Relaxed point defects in La2Ir2Si (C2/c)

Each is one defect in a periodic cell, named by the atoms that it adds and removes. Nearby atoms may have rearranged, and its site needn't be the most stable one. Unless it was free, the lattice is the bulk crystal's, which may come from another functional.

One interstitial He atom (HeIr20La20Si10), relaxed in r2SCAN with the lattice free:
51
Lattice="4.9609 -8.7721 -0.0137 6.7535 2.9248 -7.5919 8.0949 -0.0201 7.51" pbc="T T T"
Ir 7.96 0.801 -7.539
Si 11.256 -2.352 -5.736
Si 6.296 0.583 -5.717
La 9.576 0.785 -4.987
La 9.557 -5.042 -4.937
Ir 14.541 -5.061 -3.944
Ir 9.58 -2.125 -3.937
Ir 4.619 0.807 -3.898
Ir 12.007 -3.706 -3.777
Ir 7.038 -0.797 -3.774
La 12.023 -6.604 -2.739
La 7.07 -3.719 -2.694
La 12.051 -0.785 -2.735
Si 10.309 2.341 -1.956
Si 10.321 -3.46 -1.945
Si 5.383 -0.549 -1.935
La 8.671 -0.743 -1.341
La 8.658 -6.63 -1.181
La 13.558 -3.714 -1.193
La 13.608 2.119 -1.22
La 3.734 -3.691 -1.109
Ir 13.576 -6.518 -0.165
Ir 13.615 -0.798 -0.151
Ir 8.663 -3.706 -0.099
Ir 3.721 -0.793 -0.11
Ir 16.075 -5.09 -0.009
Ir 6.159 -5.033 0.046
Ir 11.076 -2.128 0.033
Ir 6.129 0.81 0.02
La 11.132 -5.095 1.037
La 16.061 -2.158 1.022
La 11.155 0.797 1.041
La 6.168 -7.995 1.092
La 6.247 -2.098 1.095
He 8.898 -0.224 1.064
Si 9.436 -8.222 1.826
Si 14.381 -5.273 1.827
Si 9.513 -2.531 1.89
La 7.747 -5.097 2.618
La 12.719 -2.15 2.576
La 7.648 0.883 2.712
Ir 7.836 -2.119 3.631
Ir 12.698 -5.082 3.674
Ir 15.157 -6.65 3.762
Ir 10.225 -3.81 3.832
Ir 5.25 -0.797 3.813
La 10.207 -0.807 4.824
La 10.154 -6.645 4.942
Si 13.504 -6.426 5.615
Si 8.539 -3.51 5.616
Ir 11.842 -6.669 7.435

One interstitial F atom (FIr32La32Si16), relaxed in r2SCAN with the lattice free:
81
Lattice="0.0254 -11.6722 0.0377 8.0839 17.4645 7.4732 -27.8787 -34.9267 -7.3526" pbc="T T T"
La -26.633 -40.01 -6.217
Si -23.401 -28.577 -5.502
Si -23.411 -34.381 -5.443
La -25.016 -31.268 -4.75
La -20.136 -34.183 -4.676
La -20.204 -28.257 -4.693
Ir -20.041 -31.294 -3.665
Ir -15.149 -28.352 -3.692
Ir -20.132 -25.416 -3.673
Ir -15.167 -22.555 -3.714
Ir -17.686 -27.004 -3.574
Ir -22.635 -35.752 -3.489
Ir -22.619 -29.937 -3.533
Ir -17.656 -21.294 -3.507
La -12.73 -21.135 -2.59
La -17.664 -29.942 -2.52
La -17.654 -24.126 -2.494
La -12.722 -15.368 -2.524
Si -14.365 -23.86 -1.752
Si -9.485 -20.986 -1.808
Si -14.428 -18.021 -1.765
Si -9.474 -15.135 -1.811
Si -19.341 -26.804 -1.73
Si -19.348 -20.979 -1.718
La -11.113 -12.37 -1.194
La -6.212 -9.565 -1.083
La -16.06 -27.027 -0.954
La -16.062 -21.169 -0.964
La -11.165 -18.278 -1.048
La -6.2 -15.384 -1.015
Ir -11.23 -20.974 -0.019
Ir -6.152 -12.48 -0.003
Ir -1.213 -9.567 -0.024
Ir -6.158 -6.667 -0.02
Ir -1.234 -3.734 -0.028
Ir -16.028 -24.147 0.06
Ir -16.097 -18.251 0.064
Ir -11.09 -15.375 0.064
Ir -3.725 -10.886 0.121
Ir -8.681 -8.02 0.119
Ir -3.734 -5.051 0.103
Ir -18.568 -25.461 0.225
Ir -13.709 -22.419 0.157
Ir -18.595 -19.594 0.221
Ir -13.669 -16.651 0.214
Ir -8.627 -13.893 0.159
F -10.822 -11.826 1.146
La -3.723 -2.13 1.148
La 1.211 0.762 1.134
La -13.617 -19.553 1.229
La -8.634 -16.818 1.207
La -13.466 -13.727 1.212
La -8.632 -10.886 1.187
La -3.731 -7.983 1.164
Si -5.396 -11.115 1.946
Si -0.423 -8.219 1.921
Si -5.408 -5.291 1.927
Si -0.444 -2.383 1.899
Si -10.361 -8.155 1.96
Si -10.229 -14.242 2.052
La -7.055 -13.835 2.726
La -7.081 -7.997 2.74
La -2.123 -5.07 2.687
La 2.81 -2.158 2.67
La -2.163 0.781 2.68
Ir -2.106 -7.997 3.715
Ir -2.104 -2.132 3.688
Ir 2.803 0.754 3.729
Ir 2.829 6.581 3.679
Ir 0.309 2.094 3.847
Ir -4.655 -6.669 3.869
Ir 0.319 -3.749 3.85
Ir -4.667 -0.786 3.867
La 0.308 -0.835 4.921
La 5.267 2.087 4.903
La 0.358 4.971 4.855
La 5.232 7.923 4.898
Si 3.594 5.223 5.646
Si 3.583 -0.6 5.672
La 6.869 4.986 6.386
La 6.851 10.817 6.385

One interstitial C atom (CIr32La32Si16), relaxed in r2SCAN with the lattice free:
81
Lattice="0.0782 -11.6312 -0.072 8.0994 17.4362 7.6385 -28.0186 -34.746 -7.7081" pbc="T T T"
La -26.753 -39.732 -6.614
La -26.804 -34.003 -6.59
Si -23.547 -39.927 -5.909
Si -23.451 -34.189 -5.836
La -20.081 -34.087 -5.162
La -25.234 -31.127 -5.217
La -20.238 -28.126 -4.98
Ir -19.754 -31.226 -3.997
Ir -15.195 -28.209 -3.96
Ir -20.237 -25.3 -3.964
Ir -15.065 -22.458 -3.993
Ir -22.64 -35.535 -3.885
C -21.438 -30.418 -3.924
Ir -23.123 -29.609 -3.851
Ir -17.589 -21.203 -3.868
Ir -17.748 -26.863 -3.824
La -22.639 -32.709 -2.869
La -17.687 -23.975 -2.803
La -12.771 -15.271 -2.751
La -12.732 -21.09 -2.722
La -17.643 -29.708 -2.631
Si -19.426 -26.646 -2.013
Si -14.365 -23.798 -2.026
Si -9.489 -20.849 -1.972
Si -9.436 -15.054 -1.993
Si -19.33 -20.908 -1.939
Si -14.454 -17.919 -1.926
La -16.073 -26.832 -1.259
La -6.093 -15.278 -1.285
La -21.064 -23.88 -1.243
La -16.124 -21.103 -1.235
La -11.153 -18.171 -1.184
La -11.136 -12.372 -1.23
La -6.302 -9.48 -1.119
Ir -16.127 -23.925 -0.226
Ir -11.113 -21.118 -0.156
Ir -11.128 -15.264 -0.202
Ir -18.681 -25.258 -0.102
Ir -16.097 -18.141 -0.108
Ir -8.637 -13.709 -0.056
Ir -6.222 -12.38 -0.084
Ir -1.173 -9.573 -0.132
Ir -6.185 -6.569 -0.112
Ir -1.222 -3.646 -0.102
Ir -13.636 -22.444 -0.039
Ir -18.651 -19.474 0.016
Ir -13.685 -16.516 -0.008
Ir -8.751 -7.889 0.043
Ir -3.745 -4.971 0.015
Ir -3.73 -10.825 0.061
La -13.714 -19.519 1.033
La -8.556 -16.609 0.978
La -13.651 -13.595 1.023
La -3.705 -7.918 1.043
La -8.766 -10.811 1.144
La -3.8 -2.086 1.161
Si -10.248 -14 1.719
Si -0.404 -8.17 1.785
Si -5.369 -5.24 1.832
Si -5.422 -11.035 1.852
Si -10.441 -8.097 1.852
Si -0.493 -2.291 1.886
La -7.101 -7.893 2.619
La -2.126 -4.999 2.582
La -7.1 -13.698 2.662
La 2.829 -2.114 2.663
La -2.166 0.813 2.682
Ir -2.032 -7.921 3.606
Ir -2.209 -2.055 3.732
Ir 2.89 0.774 3.683
Ir -4.55 -6.598 3.766
Ir 0.336 2.12 3.82
Ir 2.653 6.746 3.8
Ir 0.206 -3.632 3.852
Ir -4.727 -0.732 3.891
La 0.341 5.045 4.836
La 0.342 -0.76 4.879
La 5.223 7.998 5.022
Si 3.682 -0.556 5.646
Si 3.489 5.347 5.779
La 6.892 4.942 6.475

One interstitial H atom (HIr32La32Si16), relaxed in r2SCAN with the lattice free:
81
Lattice="0.003 -11.6234 0.0113 8.1132 17.4254 7.493 -27.9816 -34.8549 -7.3581" pbc="T T T"
La -26.735 -39.891 -6.251
Si -23.479 -34.289 -5.495
Si -23.451 -28.475 -5.518
La -20.164 -28.271 -4.797
La -20.196 -34.073 -4.744
Ir -20.164 -31.174 -3.709
Ir -15.218 -28.26 -3.721
Ir -20.166 -25.352 -3.743
Ir -15.207 -22.456 -3.746
Ir -17.738 -26.94 -3.595
Ir -17.73 -21.123 -3.592
Ir -22.721 -35.662 -3.54
Ir -22.708 -29.839 -3.548
La -22.678 -26.918 -2.606
La -12.745 -21.127 -2.578
La -22.705 -32.749 -2.507
La -17.705 -29.849 -2.532
La -17.714 -24.026 -2.525
La -12.771 -15.316 -2.539
Si -19.383 -26.689 -1.789
Si -14.438 -23.803 -1.787
Si -19.402 -20.931 -1.766
Si -9.471 -20.9 -1.831
Si -14.457 -17.995 -1.779
Si -9.488 -15.105 -1.809
La -6.205 -15.313 -1.061
La -11.166 -12.414 -1.056
La -6.198 -9.486 -1.131
La -21.054 -29.928 -1.019
La -16.149 -26.94 -0.993
La -16.13 -21.123 -1.013
La -11.169 -18.228 -1.039
Ir -1.109 -9.443 -0.063
Ir -1.228 -3.702 -0.071
Ir -16.095 -24.026 0.031
Ir -11.138 -21.13 -0.013
Ir -16.128 -18.22 0.042
Ir -11.161 -15.328 0.018
Ir -6.197 -12.415 -0.008
Ir -6.181 -6.602 -0.033
Ir -8.727 -13.745 0.138
Ir -3.869 -10.849 0.131
Ir -8.706 -7.928 0.117
Ir -3.742 -5.026 0.099
Ir -18.632 -25.352 0.193
Ir -13.661 -22.446 0.154
Ir -18.654 -19.552 0.193
Ir -13.691 -16.645 0.181
La 1.235 0.782 1.147
La -13.662 -19.541 1.207
La -8.701 -16.654 1.186
La -13.667 -13.74 1.224
La -8.679 -10.828 1.16
La -3.736 -7.9 1.166
La -3.722 -2.134 1.159
Si -10.377 -8.16 1.938
Si -0.435 -8.116 1.93
Si -5.417 -5.247 1.927
Si -0.454 -2.344 1.882
Si -10.385 -13.968 1.958
Si -5.458 -11.074 1.977
La 2.804 -2.118 2.616
La 2.825 3.702 2.624
La -7.115 -13.75 2.705
La -7.117 -7.925 2.701
La -2.129 -5.033 2.676
La -2.167 0.807 2.686
Ir -2.139 -7.949 3.738
Ir -2.12 -2.101 3.707
Ir 2.838 0.784 3.697
Ir 2.834 6.597 3.662
Ir 0.302 -3.699 3.835
Ir -4.662 -6.613 3.885
Ir -4.666 -0.793 3.901
Ir 0.311 2.116 3.863
La 0.322 -0.782 4.896
La 0.332 5.002 4.896
Si 3.595 -0.574 5.646
Si 3.587 5.22 5.62
La 6.87 10.844 6.361
H 5.768 6.94 6.875

One interstitial B atom (BIr32La32Si16), relaxed in r2SCAN with the lattice free:
81
Lattice="0.0843 11.6384 -0.0735 -8.075 17.4432 -7.6475 -27.9689 34.7526 -7.6961" pbc="T T T"
La -34.712 58.814 -14.316
Si -31.474 47.018 -13.467
Si -31.508 52.764 -13.424
La -28.153 47.213 -12.777
La -33.18 50.035 -12.689
La -28.202 53.025 -12.688
Ir -28.155 50.121 -11.742
Ir -23.229 41.416 -11.628
Ir -28.229 44.329 -11.585
Ir -23.275 47.229 -11.577
Ir -25.667 48.553 -11.583
Ir -25.798 42.728 -11.459
Ir -30.747 45.656 -11.483
Ir -30.728 51.361 -11.507
La -25.669 39.821 -10.473
La -20.741 42.758 -10.473
La -30.658 48.432 -10.531
La -25.831 45.664 -10.351
La -20.874 36.932 -10.31
Si -27.37 37.221 -9.757
Si -17.519 31.38 -9.662
Si -22.415 40.089 -9.682
Si -27.482 42.933 -9.651
Si -22.57 34.248 -9.563
Si -17.553 37.127 -9.62
La -14.228 31.251 -9.044
La -29.11 39.839 -8.95
La -19.177 39.838 -8.931
La -24.146 42.743 -8.886
La -14.314 25.33 -8.771
La -19.222 34.023 -8.817
La -24.258 36.905 -8.747
Ir -24.001 39.879 -7.863
Ir -9.286 25.384 -7.773
Ir -19.149 31.127 -7.847
Ir -14.172 34.085 -7.832
Ir -19.281 36.891 -7.764
Ir -26.508 38.631 -7.755
Ir -8.822 19.677 -7.749
Ir -14.444 28.07 -7.684
Ir -21.671 29.81 -7.676
B -10.487 30.515 -7.732
Ir -16.707 32.721 -7.699
Ir -24.245 33.98 -7.74
Ir -26.695 44.255 -7.681
Ir -11.772 24.008 -7.618
Ir -16.951 26.822 -7.577
Ir -12.236 29.714 -7.641
Ir -21.803 35.574 -7.592
La -16.694 29.797 -6.693
La -11.761 21.199 -6.585
La -16.805 23.958 -6.553
La -21.73 32.678 -6.622
La -21.691 38.502 -6.582
La -11.842 26.862 -6.489
La -6.83 18.141 -6.347
Si -18.382 32.453 -5.876
Si -13.47 23.768 -5.789
Si -18.537 26.613 -5.758
Si -8.474 26.73 -5.817
Si -8.402 20.999 -5.741
Si -13.582 29.48 -5.683
La -15.121 21.037 -5.088
La -5.19 21.197 -5.041
La -10.111 23.978 -5.049
La -15.282 26.88 -4.967
La -10.294 18.269 -4.908
Ir -5.274 12.37 -3.963
Ir -10.205 21.045 -3.956
Ir -10.224 15.34 -3.933
Ir -5.17 18.242 -3.909
Ir -12.722 22.372 -3.854
Ir -7.812 13.707 -3.834
Ir -7.709 19.578 -3.781
Ir -12.797 16.58 -3.697
La -7.772 16.666 -2.75
La -2.872 7.971 -2.695
La -7.793 10.752 -2.702
Si -4.581 10.949 -2.002
Si -4.425 16.857 -2
La -1.222 10.75 -1.158

One interstitial N atom (Ir32La32NSi16), relaxed in r2SCAN with the lattice free:
81
Lattice="0.0325 -11.6744 0.0196 8.0492 17.4753 7.4735 -27.8177 -34.93 -7.3324" pbc="T T T"
La -26.511 -34.105 -6.25
Si -23.3 -34.366 -5.428
Si -23.293 -28.528 -5.372
La -20.051 -34.152 -4.682
La -20.078 -28.36 -4.692
Ir -20.005 -31.262 -3.692
Ir -15.104 -28.415 -3.683
Ir -20.023 -25.394 -3.626
Ir -15.052 -22.647 -3.611
Ir -17.598 -21.18 -3.55
Ir -22.538 -29.925 -3.464
Ir -17.627 -27.015 -3.48
Ir -22.544 -35.73 -3.448
La -17.569 -29.895 -2.5
La -17.71 -24.021 -2.473
La -12.688 -21.249 -2.501
La -12.618 -15.451 -2.48
Si -14.375 -18.093 -1.753
Si -9.36 -15.111 -1.799
Si -19.289 -26.751 -1.666
Si -9.396 -20.986 -1.75
Si -19.294 -20.908 -1.728
N -13.897 -25.456 -1.493
Si -14.562 -23.838 -1.514
La -15.878 -26.925 -1.01
La -16.076 -21.115 -0.954
La -11.106 -18.378 -0.983
La -6.14 -15.34 -1.029
La -11.304 -12.511 -1.033
La -6.171 -9.547 -1.041
Ir -10.964 -15.48 0.027
Ir -6.161 -12.421 0.006
Ir -1.198 -9.558 0.003
Ir -6.166 -6.634 0.036
Ir -1.205 -3.669 -0.041
Ir -11.076 -21.246 0.072
Ir -16.023 -18.233 0.096
Ir -8.664 -13.746 0.138
Ir -3.766 -4.991 0.122
Ir -18.543 -19.553 0.218
Ir -13.536 -16.823 0.236
Ir -3.693 -10.883 0.164
Ir -8.657 -7.989 0.21
Ir -18.529 -25.379 0.282
Ir -16.259 -23.951 0.282
Ir -13.65 -22.472 0.266
La -13.602 -13.859 1.144
La -3.726 -7.997 1.148
La -8.664 -10.86 1.215
La 1.18 -4.99 1.213
La -3.701 -2.074 1.151
La -13.555 -19.589 1.341
La -8.638 -16.774 1.258
Si -0.402 -8.221 1.94
Si -5.454 -5.202 1.91
Si -0.443 -2.285 1.925
Si -10.306 -14.044 1.958
Si -5.376 -11.119 1.983
Si -10.314 -8.21 2.021
La -2.135 -4.975 2.649
La -7.047 -13.839 2.694
La 2.817 -2.1 2.691
La -2.092 0.775 2.703
La 2.831 3.684 2.777
La -7.002 -7.951 2.924
Ir -4.308 -6.516 3.639
Ir -2.052 -7.961 3.744
Ir 2.826 0.749 3.736
Ir 2.847 6.64 3.723
Ir -2.128 -2.139 3.776
Ir 0.33 -3.667 3.887
Ir -4.669 -0.863 3.881
Ir 0.337 2.081 3.857
La 5.299 2.084 4.913
La 0.245 5.072 4.926
La 5.266 7.958 4.898
La 0.334 -0.809 4.961
Si 3.584 -0.596 5.704
Si 3.574 5.263 5.669
La 6.874 5.034 6.392
La 6.809 10.854 6.434

One interstitial S atom (Ir32La32SSi16), relaxed in r2SCAN with the lattice free:
81
Lattice="0.0534 -11.7448 -0.025 8.0091 17.5939 7.5346 -27.7567 -35.117 -7.4261" pbc="T T T"
La -26.522 -34.297 -6.348
Si -23.246 -34.501 -5.606
Si -23.39 -28.685 -5.543
La -24.908 -37.239 -4.87
La -19.933 -34.295 -4.865
La -20.36 -28.039 -4.687
Ir -15.02 -28.481 -3.872
Ir -15.054 -22.665 -3.787
Ir -22.47 -35.885 -3.66
Ir -19.988 -25.403 -3.741
Ir -17.616 -21.255 -3.651
Ir -20.118 -31.451 -3.618
Ir -22.618 -30.049 -3.592
Ir -17.573 -27.042 -3.609
La -17.552 -30.04 -2.758
La -22.415 -33.012 -2.557
La -12.613 -21.32 -2.584
La -12.622 -15.419 -2.628
La -17.544 -24.145 -2.513
Si -9.398 -21.121 -1.881
Si -14.353 -18.07 -1.872
Si -9.373 -15.227 -1.939
Si -19.25 -26.829 -1.792
Si -14.301 -23.941 -1.771
Si -19.253 -21.025 -1.78
La -11.034 -18.398 -1.195
La -6.009 -15.489 -1.217
La -20.887 -30.016 -1.108
La -15.971 -27.14 -1.088
La -15.995 -21.18 -1.082
La -11.087 -12.471 -1.031
La -6.254 -9.646 -1.02
Ir -10.952 -15.55 -0.123
Ir -8.387 -13.974 -0.087
Ir -6.138 -12.558 -0.084
Ir -1.191 -9.574 -0.102
Ir -1.148 -3.756 -0.064
Ir -15.976 -24.235 0.034
Ir -11.103 -21.199 -0.034
Ir -16.02 -18.252 -0.047
Ir -6.09 -6.716 -0.034
Ir -18.513 -19.613 0.115
Ir -13.532 -16.711 0.077
Ir -3.679 -10.937 0.074
Ir -8.648 -8.056 0.105
Ir -3.729 -5.063 0.102
Ir -18.488 -25.536 0.185
Ir -13.698 -22.46 0.153
La -13.536 -19.494 1.081
La -8.447 -16.981 1.069
La 1.235 -5.078 1.119
La -3.648 -2.118 1.081
La -13.582 -13.759 1.196
La -8.77 -10.922 1.239
La -3.707 -8.022 1.178
Si -9.891 -14.42 1.696
Si -0.423 -2.338 1.846
Si -5.358 -11.202 1.86
Si -0.41 -8.252 1.863
Si -5.369 -5.342 1.935
S -11.017 -12.575 2.003
Si -10.313 -8.137 1.951
La -2.154 -5.027 2.634
La -2.124 0.767 2.643
La -6.9 -13.96 2.651
La -7.079 -8.019 2.749
La 2.825 3.686 2.657
Ir -2.081 -7.983 3.668
Ir -2.123 -2.148 3.676
Ir 2.819 0.743 3.671
Ir 2.774 6.731 3.728
Ir 0.321 -3.689 3.82
Ir -4.686 -0.801 3.843
Ir 0.277 2.087 3.813
Ir -4.624 -6.652 3.936
La 0.261 5.124 4.771
La 0.382 -0.864 4.854
La 5.058 8.103 5.021
Si 3.632 -0.597 5.628
Si 3.523 5.324 5.659
La 6.786 10.929 6.426

One interstitial Al atom (AlIr32La32Si16), relaxed in r2SCAN with the lattice free:
81
Lattice="0.0974 11.6688 -0.08 -7.9545 17.4842 -7.6996 -27.6161 34.818 -7.7286" pbc="T T T"
La -34.323 52.998 -14.456
La -34.222 58.802 -14.307
Si -31.077 46.912 -13.479
Si -31.11 52.834 -13.544
La -27.679 47.434 -13.008
La -27.836 53.115 -12.89
La -32.677 55.891 -12.868
Ir -25.214 48.806 -11.77
Ir -27.742 50.324 -11.777
Ir -22.969 41.596 -11.729
Ir -22.871 47.329 -11.724
Ir -25.721 43.053 -11.565
Ir -30.247 51.497 -11.642
Al -27.95 44.519 -11.45
Ir -30.303 45.495 -11.537
La -20.493 37.016 -10.483
La -25.422 39.999 -10.493
La -20.515 42.879 -10.506
La -30.259 48.45 -10.508
La -25.31 45.741 -10.363
Ir -27.867 46.838 -10.259
Si -17.252 37.246 -9.784
Si -26.98 37.305 -9.815
Si -22.187 40.166 -9.767
Si -17.278 31.417 -9.705
Si -22.189 34.329 -9.67
Si -27.013 42.835 -9.486
La -23.822 37.056 -8.964
La -18.914 39.95 -9.019
La -23.851 42.766 -8.959
La -14.135 25.287 -8.879
La -13.971 31.233 -8.945
La -18.948 34.128 -8.901
La -28.77 39.798 -8.912
Ir -18.951 31.224 -7.922
Ir -14.043 34.169 -7.868
Ir -18.922 37.04 -7.939
Ir -23.813 39.843 -7.894
Ir -9.138 19.569 -7.814
Ir -9.086 25.287 -7.779
Ir -16.536 26.901 -7.765
Ir -13.994 28.205 -7.835
Ir -16.475 32.789 -7.793
Ir -23.832 33.983 -7.79
Ir -26.339 38.444 -7.755
Ir -11.628 23.972 -7.678
Ir -21.555 29.837 -7.692
Ir -11.697 29.915 -7.69
Ir -21.509 35.695 -7.69
Ir -26.281 44.211 -7.565
La -16.467 29.854 -6.75
La -21.356 38.598 -6.757
La -11.59 21.136 -6.671
La -21.46 32.732 -6.684
La -16.601 24.069 -6.565
La -11.809 26.818 -6.433
Si -18.262 26.85 -5.972
Si -18.157 32.654 -5.965
Si -8.367 20.869 -5.876
Si -13.297 29.6 -5.858
Si -13.313 23.807 -5.844
Si -8.305 26.607 -5.78
La -10.117 18.242 -5.076
La -14.984 21.096 -5.07
La -10.035 23.995 -5.054
La -5.112 15.268 -4.994
La -15.118 26.996 -5.035
Ir -10.079 15.256 -3.959
Ir -5.145 18.183 -3.994
Ir -10.063 21.114 -4.038
Ir -5.116 12.32 -3.941
Ir -7.64 19.511 -3.921
Ir -12.598 22.462 -3.889
Ir -7.642 13.629 -3.755
Ir -12.57 16.621 -3.806
La -7.626 10.719 -2.755
La -7.658 16.621 -2.842
La -2.896 7.801 -2.674
Si -4.409 11 -1.988
Si -4.373 16.8 -2.038
La -1.492 10.594 -0.706

One interstitial O atom (Ir32La32OSi16), relaxed in r2SCAN with the lattice free:
81
Lattice="0.0224 -11.6325 0.0057 8.0818 17.4295 7.5 -27.9123 -34.8401 -7.3754" pbc="T T T"
La -26.685 -39.921 -6.257
La -26.667 -34.066 -6.252
Si -23.403 -34.296 -5.536
Si -23.467 -28.517 -5.493
La -25.091 -36.989 -4.776
La -20.102 -34.014 -4.781
La -20.179 -28.222 -4.782
Ir -15.144 -28.285 -3.807
Ir -20.113 -25.322 -3.708
Ir -15.216 -22.458 -3.729
Ir -17.746 -20.98 -3.685
Ir -22.609 -35.662 -3.593
Ir -17.693 -26.919 -3.593
Ir -20.45 -31.282 -3.453
Ir -22.692 -29.862 -3.547
La -17.699 -29.883 -2.633
La -12.71 -21.173 -2.562
La -12.722 -15.315 -2.6
La -17.695 -24.006 -2.486
Si -9.503 -15.142 -1.888
Si -19.369 -26.72 -1.78
Si -14.421 -23.802 -1.753
Si -9.454 -20.955 -1.834
Si -14.421 -17.983 -1.829
Si -19.304 -20.972 -1.724
La -11.144 -18.258 -1.127
La -6.107 -15.408 -1.144
La -6.232 -9.553 -1.051
La -16.092 -26.98 -1.037
La -16.088 -21.106 -1.027
La -11.144 -12.391 -0.988
Ir -6.169 -12.48 -0.061
Ir -1.221 -9.534 -0.08
Ir -1.178 -3.753 -0.066
Ir -11.162 -21.06 -0.016
Ir -16.073 -18.203 -0.015
Ir -11.095 -15.32 -0.02
Ir -8.461 -13.892 -0.046
Ir -6.189 -6.645 -0.002
Ir -16.071 -24.095 0.065
Ir -13.637 -16.617 0.136
Ir -3.724 -10.858 0.072
Ir -8.708 -7.98 0.116
Ir -3.743 -5.093 0.099
Ir -18.585 -25.41 0.199
Ir -13.718 -22.411 0.211
Ir -18.601 -19.545 0.175
La -3.708 -2.15 1.111
La -13.602 -19.496 1.2
La -8.613 -16.73 1.152
La -13.589 -13.743 1.204
La -8.749 -10.907 1.2
La -3.744 -7.973 1.169
O -10.658 -12.39 1.741
Si -10.143 -14.031 1.758
Si -5.392 -11.113 1.885
Si -0.441 -8.201 1.889
Si -5.425 -5.287 1.942
Si -0.451 -2.365 1.866
Si -10.369 -8.135 1.958
La -2.171 -5.038 2.649
La -2.153 0.742 2.647
La 2.837 3.634 2.643
La -6.986 -13.832 2.702
La -7.135 -7.97 2.734
Ir -2.14 -7.948 3.695
Ir -2.134 -2.165 3.69
Ir 2.83 0.699 3.683
Ir 2.79 6.603 3.691
Ir 0.315 -3.707 3.831
Ir -4.678 -0.832 3.847
Ir 0.262 2.062 3.838
Ir -4.694 -6.613 3.928
La 0.281 5.012 4.793
La 0.335 -0.86 4.877
La 5.279 1.996 4.913
La 5.229 7.91 4.855
Si 3.598 -0.684 5.641
Si 3.56 5.232 5.631
La 6.892 5.018 6.439
La 6.841 10.758 6.415
